Relaxed structures from a DFT study of these cases:
- Br in place of one Al atom in the top plane of the Al-terminated Al3Ta(110) surface
- Br in place of one Al atom 1.1 Å below the Al-terminated Al3Ta(110) surface
- Br in place of one Al atom 4.0 Å below the Al-terminated Al3Ta(110) surface
- Br in place of one Al atom 5.3 Å below the Al-terminated Al3Ta(110) surface

They can include metastable forms, forms that only their symmetry keeps from distorting, and reference structures, such as a clean host or a free molecule. Many lattices were held, and may come from another functional. Learned potentials proposed many of the starting structures, and made any amorphous part.

A slab (41 Al, 1 Br and 12 Ta atoms), relaxed in rev-vdW-DF2 with the first 18 atoms held:
54
Lattice="8.5481 0 0 -4.2741 8.1571 0 0 0 24.4" pbc="T T F"
Al 2.137 1.359 5.5
Al 6.411 1.359 5.5
Al -2.137 4.079 5.5
Al 2.137 4.079 5.5
Al -2.137 6.798 5.5
Al 2.137 6.798 5.5
Ta 0 0 6.859
Al 4.274 0 6.859
Al 0 2.719 6.859
Ta 4.274 2.719 6.859
Ta 0 5.438 6.859
Al 4.274 5.438 6.859
Al 2.137 1.359 8.219
Al 6.411 1.359 8.219
Al -2.137 4.079 8.219
Al 2.137 4.079 8.219
Al -2.137 6.798 8.219
Al 2.137 6.798 8.219
Al 0.001 0.002 9.586
Ta 4.275 0 9.604
Ta -0.001 2.72 9.606
Al 4.287 2.721 9.586
Al -0.009 5.436 9.586
Ta 4.275 5.44 9.601
Al 2.135 1.363 10.943
Al 6.414 1.362 10.946
Al 2.135 4.08 10.933
Al -2.136 6.796 10.938
Al 2.139 6.8 10.941
Al -2.133 4.078 11.007
Ta -0.002 0.007 12.3
Al 4.276 0 12.311
Al -0.013 2.726 12.329
Ta 4.279 2.714 12.292
Ta 0.004 5.441 12.295
Al 4.279 5.434 12.301
Al 2.147 1.356 13.634
Al 2.145 4.064 13.617
Al -2.146 6.789 13.62
Al 2.13 6.805 13.637
Al 6.419 1.384 13.655
Al -2.126 4.083 13.876
Ta 4.237 5.458 14.965
Ta -0.019 8.138 15.006
Ta 0.069 2.669 15.055
Al 4.325 2.731 15.174
Al 0.009 5.415 15.18
Al 4.269 8.134 15.216
Al -2.18 6.672 16.244
Al 6.366 1.219 16.276
Al 2.166 1.3 16.267
Al 2.204 4.063 16.271
Al 2.153 6.749 16.277
Br -1.228 2.929 17.641

A slab (41 Al, 1 Br and 12 Ta atoms), relaxed in rev-vdW-DF2 with the first 18 atoms held:
54
Lattice="8.5481 0 0 -4.2741 8.1571 0 0 0 24.4" pbc="T T F"
Al 2.137 1.359 5.5
Al 6.411 1.359 5.5
Al -2.137 4.079 5.5
Al 2.137 4.079 5.5
Al -2.137 6.798 5.5
Al 2.137 6.798 5.5
Ta 0 0 6.859
Al 4.274 0 6.859
Al 0 2.719 6.859
Ta 4.274 2.719 6.859
Ta 0 5.438 6.859
Al 4.274 5.438 6.859
Al 2.137 1.359 8.219
Al 6.411 1.359 8.219
Al -2.137 4.079 8.219
Al 2.137 4.079 8.219
Al -2.137 6.798 8.219
Al 2.137 6.798 8.219
Al 0 0.002 9.58
Ta 0 2.721 9.615
Al 4.274 2.717 9.591
Al 0 5.437 9.584
Ta 4.274 5.436 9.602
Ta 0 8.156 9.611
Al -2.134 4.076 10.946
Al 2.134 4.076 10.946
Al -2.133 6.797 10.928
Al 2.133 6.797 10.928
Al 2.138 1.363 10.956
Al 6.41 1.362 10.956
Al 4.274 0 12.341
Ta 4.274 2.719 12.314
Ta 0 5.436 12.297
Al 4.274 5.449 12.308
Ta -4.274 8.156 12.255
Al -0.001 2.703 12.361
Al -2.117 4.08 13.643
Al 2.117 4.08 13.643
Al -2.166 6.792 13.606
Al 2.166 6.792 13.606
Al 2.065 1.327 13.685
Al 6.483 1.327 13.684
Ta 4.274 5.417 15.006
Ta 4.274 0 15.055
Ta 0 2.779 15.103
Al 4.274 2.764 15.152
Al 0 5.457 15.28
Al -2.284 6.87 16.188
Al 2.284 6.87 16.188
Al 2.243 1.445 16.312
Al 6.307 1.444 16.311
Al 2.194 4.126 16.296
Al 6.354 4.126 16.296
Br 0.002 1.297 17.677

A slab (41 Al, 1 Br and 12 Ta atoms), relaxed in rev-vdW-DF2 with the first 18 atoms held:
54
Lattice="8.5481 0 0 -4.2741 8.1571 0 0 0 24.4" pbc="T T F"
Al 2.137 1.359 5.5
Al 6.411 1.359 5.5
Al -2.137 4.079 5.5
Al 2.137 4.079 5.5
Al -2.137 6.798 5.5
Al 2.137 6.798 5.5
Ta 0 0 6.859
Al 4.274 0 6.859
Al 0 2.719 6.859
Ta 4.274 2.719 6.859
Ta 0 5.438 6.859
Al 4.274 5.438 6.859
Al 2.137 1.359 8.219
Al 6.411 1.359 8.219
Al -2.137 4.079 8.219
Al 2.137 4.079 8.219
Al -2.137 6.798 8.219
Al 2.137 6.798 8.219
Ta 4.273 0 9.607
Al 8.546 0 9.577
Ta 0 2.722 9.605
Al 4.276 2.717 9.588
Al 0.002 5.44 9.588
Ta 4.274 5.435 9.605
Al 2.14 1.363 10.946
Al -2.137 4.078 10.947
Al 2.137 4.079 10.947
Al -2.134 6.794 10.946
Al 6.41 1.36 10.952
Al 2.136 6.796 10.952
Ta 0 0 12.246
Al 4.265 0 12.336
Al -0.001 2.711 12.33
Ta 4.272 2.72 12.303
Ta -0.002 5.437 12.303
Al 4.274 5.446 12.33
Al 2.127 4.087 13.641
Al 6.401 4.071 13.641
Al 2.099 1.363 13.651
Al 6.466 1.352 13.667
Al -2.175 6.795 13.651
Al 2.192 6.806 13.667
Ta 4.272 0.001 15.012
Ta -0.019 2.818 15.025
Ta 4.255 5.34 15.025
Al 4.242 2.663 15.262
Al -0.031 5.495 15.262
Al 1.924 1.306 16.257
Al 6.526 1.372 16.32
Al 2.118 4.057 16.28
Al 6.393 4.101 16.28
Al 2.252 6.786 16.32
Al -2.349 6.852 16.257
Br 6.838 0 18.455

A slab (41 Al, 1 Br and 12 Ta atoms), relaxed in rev-vdW-DF2 with the first 18 atoms held:
54
Lattice="8.5481 0 0 -4.2741 8.1571 0 0 0 24.4" pbc="T T F"
Al 2.137 1.359 5.5
Al 6.411 1.359 5.5
Al -2.137 4.079 5.5
Al 2.137 4.079 5.5
Al -2.137 6.798 5.5
Al 2.137 6.798 5.5
Ta 0 0 6.859
Al 4.274 0 6.859
Al 0 2.719 6.859
Ta 4.274 2.719 6.859
Ta 0 5.438 6.859
Al 4.274 5.438 6.859
Al 2.137 1.359 8.219
Al 6.411 1.359 8.219
Al -2.137 4.079 8.219
Al 2.137 4.079 8.219
Al -2.137 6.798 8.219
Al 2.137 6.798 8.219
Al 0 0 9.58
Ta 4.274 0 9.607
Ta 0 2.721 9.615
Al 4.274 2.719 9.588
Al 0 5.438 9.588
Ta 4.274 5.436 9.615
Al 2.139 1.359 10.937
Al 6.41 1.359 10.937
Al -2.136 6.798 10.937
Al 2.136 6.798 10.937
Al -2.137 4.078 10.953
Al 2.137 4.079 10.953
Ta 0 0 12.258
Al 4.274 0 12.315
Al 0.001 2.702 12.34
Ta 4.274 2.721 12.321
Ta 0 5.436 12.322
Al 4.275 5.456 12.339
Al 2.094 1.342 13.644
Al 6.454 1.342 13.644
Al -2.181 6.814 13.643
Al 2.181 6.814 13.643
Al -2.137 4.078 13.666
Al 2.137 4.078 13.666
Ta 0 8.155 15.009
Ta 0 2.627 15.061
Al 4.274 2.826 15.144
Al 0 5.33 15.149
Ta 4.274 5.525 15.058
Al 2.327 1.434 16.28
Al 6.22 1.434 16.28
Al -1.953 6.722 16.277
Al 1.952 6.722 16.277
Al 2.138 4.077 16.356
Al 6.411 4.077 16.356
Br 0 0.021 16.651

A slab (41 Al, 1 Br and 12 Ta atoms), relaxed in rev-vdW-DF2 with the first 18 atoms held:
54
Lattice="8.5481 0 0 -4.2741 8.1571 0 0 0 24.4" pbc="T T F"
Al 2.137 1.359 5.5
Al 6.411 1.359 5.5
Al -2.137 4.079 5.5
Al 2.137 4.079 5.5
Al -2.137 6.798 5.5
Al 2.137 6.798 5.5
Ta 0 0 6.859
Al 4.274 0 6.859
Al 0 2.719 6.859
Ta 4.274 2.719 6.859
Ta 0 5.438 6.859
Al 4.274 5.438 6.859
Al 2.137 1.359 8.219
Al 6.411 1.359 8.219
Al -2.137 4.079 8.219
Al 2.137 4.079 8.219
Al -2.137 6.798 8.219
Al 2.137 6.798 8.219
Ta 4.274 0.017 9.614
Ta 0 2.702 9.614
Al 4.274 2.732 9.603
Al 0 5.438 9.572
Ta 4.274 5.438 9.597
Al 4.274 8.144 9.603
Al -2.081 4.055 10.929
Al 2.081 4.055 10.929
Al -2.081 6.821 10.929
Al 2.081 6.821 10.93
Al 2.137 1.359 10.956
Al 6.411 1.36 10.956
Al 4.274 0.007 12.332
Al 0 2.712 12.332
Ta 4.274 2.726 12.341
Ta 0 5.438 12.318
Ta 4.274 8.15 12.341
Br 4.275 5.438 12.413
Al 2.137 1.359 13.666
Al 6.411 1.359 13.666
Al -2.055 4.045 13.698
Al 2.055 4.045 13.698
Al -2.055 6.831 13.699
Al 2.055 6.831 13.698
Ta 4.274 0.018 15.049
Ta 0 2.7 15.049
Ta 4.274 5.438 15.023
Al 4.274 2.736 15.264
Al 0 5.438 15.307
Al 4.274 8.14 15.264
Al 2.137 1.359 16.31
Al 6.411 1.36 16.31
Al -2.135 4.083 16.33
Al 2.135 4.083 16.33
Al -2.135 6.793 16.33
Al 2.135 6.793 16.33

A slab (41 Al, 1 Br and 12 Ta atoms), relaxed in rev-vdW-DF2 with the first 18 atoms held:
54
Lattice="8.5481 0 0 -4.2741 8.1571 0 0 0 24.4" pbc="T T F"
Al 2.137 1.359 5.5
Al 6.411 1.359 5.5
Al -2.137 4.079 5.5
Al 2.137 4.079 5.5
Al -2.137 6.798 5.5
Al 2.137 6.798 5.5
Ta 0 0 6.859
Al 4.274 0 6.859
Al 0 2.719 6.859
Ta 4.274 2.719 6.859
Ta 0 5.438 6.859
Al 4.274 5.438 6.859
Al 2.137 1.359 8.219
Al 6.411 1.359 8.219
Al -2.137 4.079 8.219
Al 2.137 4.079 8.219
Al -2.137 6.798 8.219
Al 2.137 6.798 8.219
Al 0 0 9.588
Ta 4.274 0 9.627
Al 4.359 2.685 9.566
Al -0.085 5.472 9.566
Ta -0.001 2.746 9.656
Ta 4.275 5.411 9.656
Al 2.135 1.257 10.962
Al 6.409 1.375 10.972
Br 2.134 4.077 11.032
Al 6.41 4.078 10.977
Al -2.136 6.781 10.972
Al 2.14 6.898 10.962
Ta 0 0 12.338
Ta 4.27 2.749 12.325
Ta 0.003 5.407 12.325
Al 4.275 0 12.354
Al -0.104 2.679 12.396
Al 4.377 5.477 12.395
Al 6.388 1.344 13.705
Al 2.138 1.376 13.677
Al -2.138 4.078 13.72
Al -2.116 6.813 13.705
Al 2.134 6.78 13.677
Al 2.136 4.078 13.848
Ta 4.273 0 15.053
Ta -0.006 2.718 15.066
Ta 4.278 5.439 15.065
Al 8.547 0 15.307
Al 4.272 2.72 15.309
Al -0.001 5.437 15.309
Al 2.14 1.367 16.338
Al 6.41 1.356 16.344
Al -2.139 6.8 16.343
Al 2.131 6.789 16.338
Al 2.136 4.078 16.448
Al 6.41 4.078 16.351
